Relaxed surfaces of In2AlSb3 (I-4m2)

Miller indices refer to the conventional cell with roughly a = 4.6 Å, c = 19.5 Å. A slab's termination, or an adsorbate's site, needn't be the most stable one. Unless it was free, the lattice is the bulk crystal's, which may come from another functional.

A (116) slab (5 Al, 10 In and 15 Sb atoms), relaxed in r2SCAN+rVV10:
30
Lattice="6.3882 0 0 0 13.5791 0 0 0 23.5902" pbc="T T F"
Sb 4.904 0.078 6.883
Sb 4.752 8.936 6.935
Sb 4.996 4.69 7.165
In 3.532 11.346 7.707
In 3.568 2.363 7.801
Al 3.551 6.785 7.899
In 6.184 0.119 9.427
In 6.209 9.033 9.376
Al 6.245 4.554 9.535
Sb 1.445 6.722 9.494
Sb 1.402 11.376 9.504
Sb 1.462 2.396 9.641
Sb 4.676 0.144 11.837
Al 3.065 2.309 11.795
Sb 4.676 4.474 11.753
In 3.067 6.811 11.806
Sb 4.716 9.099 11.795
In 3.067 11.386 11.784
Sb 1.462 2.222 13.949
Al 6.245 0.064 14.055
Sb 1.402 6.822 14.086
Sb 1.445 11.475 14.096
In 6.184 4.499 14.163
In 6.209 9.164 14.215
Al 3.551 11.412 15.691
In 3.568 2.255 15.789
In 3.532 6.852 15.883
Sb 4.996 13.508 16.425
Sb 4.904 4.54 16.707
Sb 4.752 9.261 16.655

A (100) slab (5 Al, 10 In and 15 Sb atoms), relaxed in r2SCAN+rVV10:
30
Lattice="4.5172 0 0 0 19.2428 0 0 0 23.3743" pbc="T T F"
Sb 2.259 4.7 6.828
Sb 2.259 17.734 6.854
Sb 2.259 10.96 6.996
In 0 6.103 7.683
In 0 12.408 7.735
Al 0 18.913 7.698
In 2.259 3.321 9.311
In 2.259 16.309 9.322
Sb 0 8.278 9.44
Al 2.259 9.765 9.394
Sb 0 14.624 9.417
Sb 0 1.629 9.469
Al 0 0.139 11.687
Sb 2.259 4.879 11.687
In 0 6.562 11.687
Sb 2.259 11.206 11.687
In 0 12.926 11.687
Sb 2.259 17.893 11.687
Sb 0 1.629 13.905
Sb 0 8.278 13.934
Al 2.259 9.765 13.98
Sb 0 14.624 13.957
In 2.259 3.321 14.064
In 2.259 16.309 14.053
In 0 12.408 15.639
In 0 6.103 15.691
Al 0 18.913 15.676
Sb 2.259 10.96 16.378
Sb 2.259 4.7 16.546
Sb 2.259 17.734 16.521

A (001) slab (4 Al, 8 In and 12 Sb atoms), relaxed in r2SCAN+rVV10 with the first 14 atoms held:
24
Lattice="6.3882 0 0 0 6.3882 0 0 0 33.5828" pbc="T T F"
Sb 1.597 1.597 12.183
Sb 4.791 4.791 12.183
Al 0 0 13.646
Al 3.194 3.194 13.646
Sb 4.791 1.597 15.11
Sb 1.597 4.791 15.11
In 3.194 0 16.791
In 0 3.194 16.791
Sb 1.597 1.597 18.457
Sb 4.791 4.791 18.457
In 0 0 20.123
In 3.194 3.194 20.123
Sb 4.791 1.597 21.804
Sb 1.597 4.791 21.804
In 0 0 8.604
Sb 4.491 1.897 8.721
Sb 1.897 4.491 8.721
In 3.194 0 10.48
In 0 3.194 10.48
Al 3.194 0 23.3
Al 0 3.194 23.3
Sb 1.303 1.303 24.864
Sb 5.086 5.086 24.864
In 3.194 3.194 25.047

A (110) slab (10 Al, 20 In and 30 Sb atoms), relaxed in r2SCAN+rVV10:
60
Lattice="6.3882 0 0 0 19.2428 0 0 0 30.3106" pbc="T T F"
Sb 1.926 4.482 8.548
In 0.095 6.45 8.45
In 6.294 12.793 8.45
Sb 4.462 14.761 8.548
Sb 4.49 1.626 8.67
Sb 4.641 8.395 8.683
Sb 1.747 10.848 8.683
Sb 1.899 17.617 8.67
Al 0 0 9.17
In 6.383 3.156 10.27
In 3.204 6.445 10.29
In 3.184 12.797 10.29
In 0.005 16.087 10.27
Al 3.194 0 10.432
Al 0 9.621 10.396
Sb 4.821 4.814 11.939
Sb 1.567 14.429 11.939
Sb 1.548 1.465 11.982
Sb 1.611 8.125 11.954
Sb 4.777 11.117 11.954
Sb 4.841 17.778 11.982
In 3.206 3.151 13.533
Al 3.194 9.621 13.529
In 3.182 16.092 13.533
Al 0 0 13.607
In 0.009 6.473 13.567
In 6.379 12.769 13.567
Sb 4.773 8.157 15.14
Sb 1.615 11.086 15.14
Sb 4.773 1.465 15.17
Sb 1.618 4.811 15.155
Sb 4.77 14.432 15.155
Sb 1.615 17.778 15.17
In 0.009 3.148 16.743
Al 0 9.621 16.703
In 6.379 16.095 16.743
Al 3.194 0 16.782
In 3.206 6.47 16.778
In 3.182 12.772 16.778
Sb 1.548 8.156 18.328
Sb 4.841 11.087 18.328
Sb 1.611 1.496 18.357
Sb 4.821 4.808 18.372
Sb 1.567 14.435 18.372
Sb 4.777 17.747 18.357
Al 0 0 19.914
Al 3.194 9.621 19.879
In 3.204 3.176 20.02
In 6.383 6.465 20.041
In 0.005 12.777 20.041
In 3.184 16.067 20.02
Al 0 9.621 21.141
Sb 4.641 1.226 21.628
Sb 4.49 7.996 21.64
Sb 1.899 11.247 21.64
Sb 1.747 18.017 21.628
Sb 1.926 5.139 21.763
Sb 4.462 14.103 21.763
In 0.095 3.171 21.86
In 6.294 16.071 21.86

A (001) slab (4 Al, 8 In and 12 Sb atoms), relaxed in r2SCAN+rVV10:
24
Lattice="6.3882 0 0 0 6.3882 0 0 0 33.5828" pbc="T T F"
Sb 4.604 1.785 8.501
Sb 1.785 4.604 8.501
Al 0 0 8.646
In 3.194 0 10.288
In 0 3.194 10.288
Sb 1.599 1.599 11.981
Sb 4.789 4.789 11.981
In 0 0 13.641
In 3.194 3.194 13.648
Sb 4.792 1.596 15.325
Sb 1.596 4.792 15.325
Al 3.194 0 16.791
Al 0 3.194 16.791
Sb 1.598 1.598 18.258
Sb 4.79 4.79 18.258
In 0 0 19.935
In 3.194 3.194 19.942
Sb 4.793 1.595 21.602
Sb 1.595 4.793 21.602
In 3.194 0 23.294
In 0 3.194 23.294
Al 3.194 3.194 24.937
Sb 1.409 1.409 25.082
Sb 4.979 4.979 25.082

A (116) slab (8 Al, 16 In and 24 Sb atoms), relaxed in r2SCAN+rVV10 with the first 16 atoms held:
48
Lattice="6.3882 0 0 0 13.5791 0 0 0 30.3797" pbc="T T F"
In 3.194 11.406 11.839
Sb 4.791 0.145 11.894
Sb 1.597 2.219 13.959
In 0 4.537 14.014
Al 0 0.055 14.058
Sb 1.597 6.845 14.058
In 0 9.152 14.102
Sb 1.597 11.47 14.157
Sb 4.791 13.544 16.223
In 3.194 2.283 16.278
Sb 4.791 4.591 16.321
Al 3.194 11.38 16.321
In 3.194 6.898 16.365
Sb 4.791 9.216 16.42
In 0 0.03 18.541
Sb 1.597 11.29 18.486
Sb 5.046 0.082 6.923
Sb 4.866 8.958 6.926
Sb 5.106 4.691 7.134
In 3.654 11.361 7.736
In 3.692 2.366 7.815
Al 3.678 6.796 7.889
In 6.35 9.055 9.348
In 6.304 0.125 9.478
Al 6.383 4.555 9.489
Sb 1.572 6.733 9.487
Sb 1.537 11.392 9.55
Sb 1.596 2.396 9.671
Sb 4.805 4.48 11.689
Al 3.206 2.316 11.826
In 3.227 6.823 11.783
Sb 4.838 9.123 11.753
Sb 1.644 2.312 18.627
In 0.033 4.613 18.597
Al 0.011 9.12 18.554
Sb 1.611 6.956 18.691
Sb 4.79 9.039 20.709
Sb 4.731 0.043 20.83
Sb 4.767 4.702 20.892
Al 3.189 6.88 20.891
In 3.11 11.311 20.902
In 3.156 2.381 21.031
Al 0.484 4.64 22.491
In 0.46 0.074 22.644
In 0.498 9.07 22.565
Sb 1.912 6.745 23.246
Sb 1.672 2.477 23.453
Sb 1.852 11.353 23.457

A (100) slab (8 Al, 16 In and 24 Sb atoms), relaxed in r2SCAN+rVV10 with the first 12 atoms held:
48
Lattice="4.5172 0 0 0 19.2428 0 0 0 30.1501" pbc="T T F"
Sb 0 1.464 13.946
In 2.259 3.145 13.946
Sb 0 8.158 13.946
Al 2.259 9.621 13.946
Sb 0 14.432 13.946
In 2.259 16.098 13.946
Al 0 0 16.204
Sb 2.259 4.811 16.204
In 0 6.476 16.204
Sb 2.259 11.085 16.204
In 0 12.766 16.204
Sb 2.259 17.779 16.204
Sb 2.259 4.555 6.813
Sb 2.259 17.637 6.843
Sb 2.259 10.827 6.998
In 0 5.957 7.68
In 0 12.276 7.736
Al 0 18.798 7.719
In 2.259 3.181 9.297
In 2.259 16.174 9.286
Sb 0 8.13 9.443
Al 2.259 9.613 9.385
Sb 0 14.49 9.419
Sb 0 1.495 9.521
Sb 2.259 4.772 11.65
In 0 6.443 11.716
Sb 2.259 11.068 11.67
In 0 12.77 11.682
Sb 2.259 17.749 11.655
Al 0 19.223 11.73
Al 2.259 9.601 18.42
In 2.259 16.064 18.434
Sb 0 1.447 18.48
In 2.259 3.149 18.468
Sb 0 8.128 18.495
Sb 0 14.394 18.5
Sb 2.259 11.116 20.63
Sb 2.259 4.868 20.731
Sb 2.259 17.751 20.707
Al 0 19.234 20.765
In 0 6.552 20.864
In 0 12.803 20.854
In 2.259 2.655 22.415
Al 2.259 9.177 22.431
In 2.259 15.578 22.47
Sb 0 1.206 23.152
Sb 0 8.016 23.307
Sb 0 14.177 23.337
